Relaxed surfaces of HfGa13In2Ni12 (I-4m2)

Miller indices refer to the conventional cell with roughly a = 8.2 Å, c = 11.6 Å. A slab's termination, or an adsorbate's site, needn't be the most stable one. Unless it was free, the lattice is the bulk crystal's, which may come from another functional.

A (112) slab (26 Ga, 2 Hf, 4 In and 24 Ni atoms), relaxed in RPBE with the first 28 atoms held:
56
Lattice="8.4523 0 0 0 11.7077 0 0 0 21.6566" pbc="T T F"
Ga 1.852 2.927 9.611
In 6.062 5.854 9.626
Ga 5.886 2.927 9.748
Ni 3.826 4.383 9.734
Ga 1.625 5.854 9.712
Ga 1.741 0 9.833
Ni 8.116 1.539 9.787
Ni 8.183 4.269 9.787
Ni 3.703 7.392 9.757
Ga 5.932 8.781 9.796
Ni 3.636 10.123 9.758
Ni 7.993 10.237 9.811
In 5.757 0 9.919
Ga 1.515 8.781 9.934
Ni 1.589 1.585 11.723
Ni 1.586 4.315 11.79
Ga 3.71 0 11.884
Ga 3.71 2.843 11.884
Ga 7.937 2.927 11.884
Hf 3.71 5.854 11.884
Ga 7.937 5.887 11.884
Ni 1.557 7.325 11.911
Ni 5.863 7.325 11.856
Ga 7.937 8.781 11.884
Ga 3.71 8.865 11.884
Ga 7.937 11.674 11.884
Ni 5.831 1.585 12.044
Ni 5.834 4.315 11.977
Ga 3.794 8.822 7.413
Ga 3.85 11.651 7.447
Ga 8.059 8.784 7.461
Hf 8.056 0.002 7.573
Ga 7.994 2.955 7.566
Ga 3.755 5.882 7.586
Ga 3.862 2.898 7.703
Ni 5.907 7.56 7.671
Ni 1.835 1.318 7.784
Ni 5.882 1.447 7.76
Ga 8.17 5.961 7.757
Ni 1.73 7.494 7.849
Ni 5.899 10.19 7.787
Ni 1.715 10.175 7.903
Ni 7.843 1.473 13.848
Ni 3.698 4.258 13.909
Ni 7.815 4.345 13.855
Ni 3.801 7.452 13.909
Ga 1.631 8.917 13.918
Ga 5.888 8.864 13.922
Ni 3.796 10.196 13.892
Ni 7.925 10.293 13.855
Ga 5.799 11.648 13.947
Ga 1.494 2.986 14.083
Ga 5.769 5.822 14.061
In 1.717 0.104 14.229
Ga 5.791 2.925 14.274
In 1.518 5.899 14.368

A (112) slab (26 Ga, 2 Hf, 4 In and 24 Ni atoms), relaxed in RPBE with the first 28 atoms held:
56
Lattice="8.4523 0 0 0 11.7077 0 0 0 21.6566" pbc="T T F"
Ga 3.794 8.822 6.163
Ga 8.059 8.784 6.211
Ga 3.85 11.651 6.197
Hf 8.056 0.002 6.323
Ga 7.994 2.955 6.316
Ga 3.755 5.882 6.336
Ni 5.907 7.56 6.421
Ni 1.835 1.318 6.534
Ni 5.882 1.447 6.51
Ga 3.862 2.898 6.453
Ga 8.17 5.961 6.507
Ni 5.899 10.19 6.537
Ni 1.73 7.494 6.599
Ni 1.715 10.175 6.653
Ga 1.852 2.927 8.361
In 6.062 5.854 8.376
Ni 8.116 1.539 8.537
Ga 5.886 2.927 8.498
Ni 8.183 4.269 8.537
Ni 3.826 4.383 8.484
Ga 1.625 5.854 8.462
Ni 3.703 7.392 8.507
Ga 5.932 8.781 8.546
Ni 3.636 10.123 8.508
Ga 1.741 0 8.583
Ni 7.993 10.237 8.561
In 5.757 0 8.669
Ga 1.515 8.781 8.684
Ni 1.623 1.58 10.483
Ni 1.611 4.333 10.497
Ga 7.992 2.93 10.615
Ni 5.912 4.32 10.61
Ni 1.606 7.294 10.632
Ga 3.776 8.853 10.573
Ga 8.093 11.683 10.592
Ga 3.672 0.055 10.695
Ni 5.881 1.62 10.732
Ga 3.745 2.842 10.701
Hf 3.754 5.835 10.659
Ni 5.904 7.345 10.654
Ga 7.976 8.781 10.698
Ga 7.998 5.928 10.753
Ni 7.892 1.471 12.57
Ni 7.876 4.319 12.614
Ni 3.852 7.462 12.648
Ga 1.68 8.92 12.621
Ni 3.832 10.188 12.606
Ni 7.966 10.337 12.598
Ga 5.844 11.657 12.609
Ni 3.761 4.274 12.707
Ga 5.927 8.886 12.693
Ga 1.555 2.981 12.823
Ga 5.829 5.797 12.798
Ga 5.844 2.921 12.986
In 1.753 0.099 13.057
In 1.581 5.898 13.141

A (112) slab with C added as an adsorbate (1 C, 26 Ga, 2 Hf, 4 In and 24 Ni atoms), relaxed in RPBE with the first 28 atoms held:
57
Lattice="8.4523 0 0 0 11.7077 0 0 0 21.6566" pbc="T T F"
In 1.518 5.899 6.039
Ga 5.791 2.925 6.132
In 1.717 0.104 6.178
Ga 1.494 2.986 6.324
Ga 5.769 5.822 6.346
Ni 3.698 4.258 6.497
Ni 3.801 7.452 6.498
Ga 1.631 8.917 6.489
Ga 5.888 8.864 6.485
Ni 3.796 10.196 6.515
Ga 5.799 11.648 6.459
Ni 7.843 1.473 6.559
Ni 7.815 4.345 6.552
Ni 7.925 10.293 6.551
Ni 5.831 1.585 8.362
Ni 5.834 4.315 8.429
Ga 3.71 0 8.523
Ga 3.71 2.843 8.523
Ga 7.937 2.927 8.523
Hf 3.71 5.854 8.523
Ga 7.937 5.887 8.523
Ni 1.557 7.325 8.495
Ga 7.937 8.781 8.523
Ga 3.71 8.865 8.523
Ga 7.937 11.674 8.523
Ni 1.586 4.315 8.617
Ni 5.863 7.325 8.551
Ni 1.589 1.585 8.684
Ga 1.478 8.791 10.452
Ga 5.949 8.776 10.522
Ga 1.759 11.696 10.547
In 5.693 0.09 10.581
Ni 8.123 1.435 10.633
Ga 5.851 2.966 10.611
Ni 8.091 4.251 10.614
Ni 3.655 7.434 10.636
Ni 3.692 4.418 10.679
Ga 1.593 5.859 10.691
Ni 3.682 10.09 10.678
Ni 8.005 10.36 10.665
Ga 1.741 2.943 10.764
In 5.935 5.816 10.79
Ni 1.64 7.477 12.539
Ni 1.656 10.196 12.504
Ni 1.692 1.376 12.609
Ga 8.075 5.979 12.611
Ni 5.811 10.001 12.628
Ni 5.789 1.847 12.743
Ni 5.852 7.496 12.697
Ga 3.626 2.987 12.754
Ga 8.068 2.966 12.828
Hf 7.897 0.021 12.924
Ga 3.675 5.897 12.85
Ga 8.011 8.785 12.9
Ga 3.69 8.761 12.955
Ga 3.632 11.692 13.123
C 5.684 0.067 13.289

A (112) slab with C added as an adsorbate (1 C, 26 Ga, 2 Hf, 4 In and 24 Ni atoms), relaxed in RPBE with the first 28 atoms held:
57
Lattice="8.4523 0 0 0 11.7077 0 0 0 21.6566" pbc="T T F"
In 1.518 5.899 6.039
Ga 5.791 2.925 6.132
In 1.717 0.104 6.178
Ga 1.494 2.986 6.324
Ga 5.769 5.822 6.346
Ni 3.698 4.258 6.497
Ni 3.801 7.452 6.498
Ga 1.631 8.917 6.489
Ga 5.888 8.864 6.485
Ni 3.796 10.196 6.515
Ga 5.799 11.648 6.459
Ni 7.843 1.473 6.559
Ni 7.815 4.345 6.552
Ni 7.925 10.293 6.551
Ni 5.831 1.585 8.362
Ni 5.834 4.315 8.429
Ga 3.71 0 8.523
Ga 3.71 2.843 8.523
Ga 7.937 2.927 8.523
Hf 3.71 5.854 8.523
Ga 7.937 5.887 8.523
Ni 1.557 7.325 8.495
Ga 7.937 8.781 8.523
Ga 3.71 8.865 8.523
Ga 7.937 11.674 8.523
Ni 1.586 4.315 8.617
Ni 5.863 7.325 8.551
Ni 1.589 1.585 8.684
Ga 1.472 8.761 10.427
In 5.689 0.049 10.504
Ga 5.958 8.802 10.546
Ga 1.752 0.03 10.621
Ni 8.04 1.447 10.617
Ga 5.862 2.95 10.618
Ni 8.107 4.255 10.601
Ni 3.716 7.448 10.637
Ni 3.721 4.388 10.653
Ga 1.637 5.853 10.68
Ni 3.645 10.103 10.652
Ni 8.009 10.366 10.672
Ga 1.747 2.93 10.793
In 5.963 5.824 10.821
Ni 1.732 7.457 12.521
Ni 1.745 10.022 12.5
Ni 5.986 1.543 12.624
Ga 8.157 5.986 12.615
Ni 5.924 10.212 12.606
Ni 5.948 7.567 12.714
Ga 4.062 3.082 12.79
Hf 8.175 0.054 12.91
Ni 1.907 1.856 12.91
Ga 8.042 3.007 12.854
Ga 3.731 5.918 12.872
Ga 3.858 8.81 12.944
Ga 8.047 8.804 12.907
Ga 4.013 0.071 13.135
C 1.947 0.044 13.241

A (112) slab (26 Ga, 2 Hf, 4 In and 24 Ni atoms), relaxed in RPBE with the first 28 atoms held:
56
Lattice="8.4523 0 0 0 11.7077 0 0 0 21.6566" pbc="T T F"
In 1.518 5.899 6.039
Ga 5.791 2.925 6.132
In 1.717 0.104 6.178
Ga 1.494 2.986 6.324
Ga 5.769 5.822 6.346
Ni 3.698 4.258 6.497
Ni 3.801 7.452 6.498
Ga 1.631 8.917 6.489
Ga 5.888 8.864 6.485
Ni 3.796 10.196 6.515
Ga 5.799 11.648 6.459
Ni 7.843 1.473 6.559
Ni 7.815 4.345 6.552
Ni 7.925 10.293 6.551
Ni 5.831 1.585 8.362
Ni 5.834 4.315 8.429
Ga 3.71 0 8.523
Ga 3.71 2.843 8.523
Ga 7.937 2.927 8.523
Hf 3.71 5.854 8.523
Ga 7.937 5.887 8.523
Ni 1.557 7.325 8.495
Ga 7.937 8.781 8.523
Ga 3.71 8.865 8.523
Ga 7.937 11.674 8.523
Ni 1.586 4.315 8.617
Ni 5.863 7.325 8.551
Ni 1.589 1.585 8.684
Ga 1.478 8.772 10.449
In 5.715 0.036 10.47
Ga 5.953 8.79 10.531
Ga 1.745 11.673 10.514
Ni 8.107 1.444 10.622
Ni 8.111 4.255 10.641
Ni 3.666 10.077 10.628
Ga 5.866 2.936 10.66
Ni 3.705 4.405 10.712
Ga 1.633 5.867 10.699
Ni 3.705 7.447 10.66
Ni 8.003 10.337 10.652
Ga 1.738 2.941 10.824
In 5.944 5.815 10.821
Ni 1.7 7.521 12.548
Ni 1.698 10.181 12.479
Ni 1.806 1.278 12.584
Ni 5.855 1.442 12.639
Ga 3.821 2.843 12.647
Ga 8.124 6.032 12.569
Ni 5.883 10.19 12.575
Ni 5.897 7.595 12.691
Ga 7.955 2.919 12.824
Hf 8.032 0.002 12.885
Ga 3.687 5.903 12.854
Ga 8.039 8.811 12.945
Ga 3.828 11.636 12.937
Ga 3.777 8.832 12.981
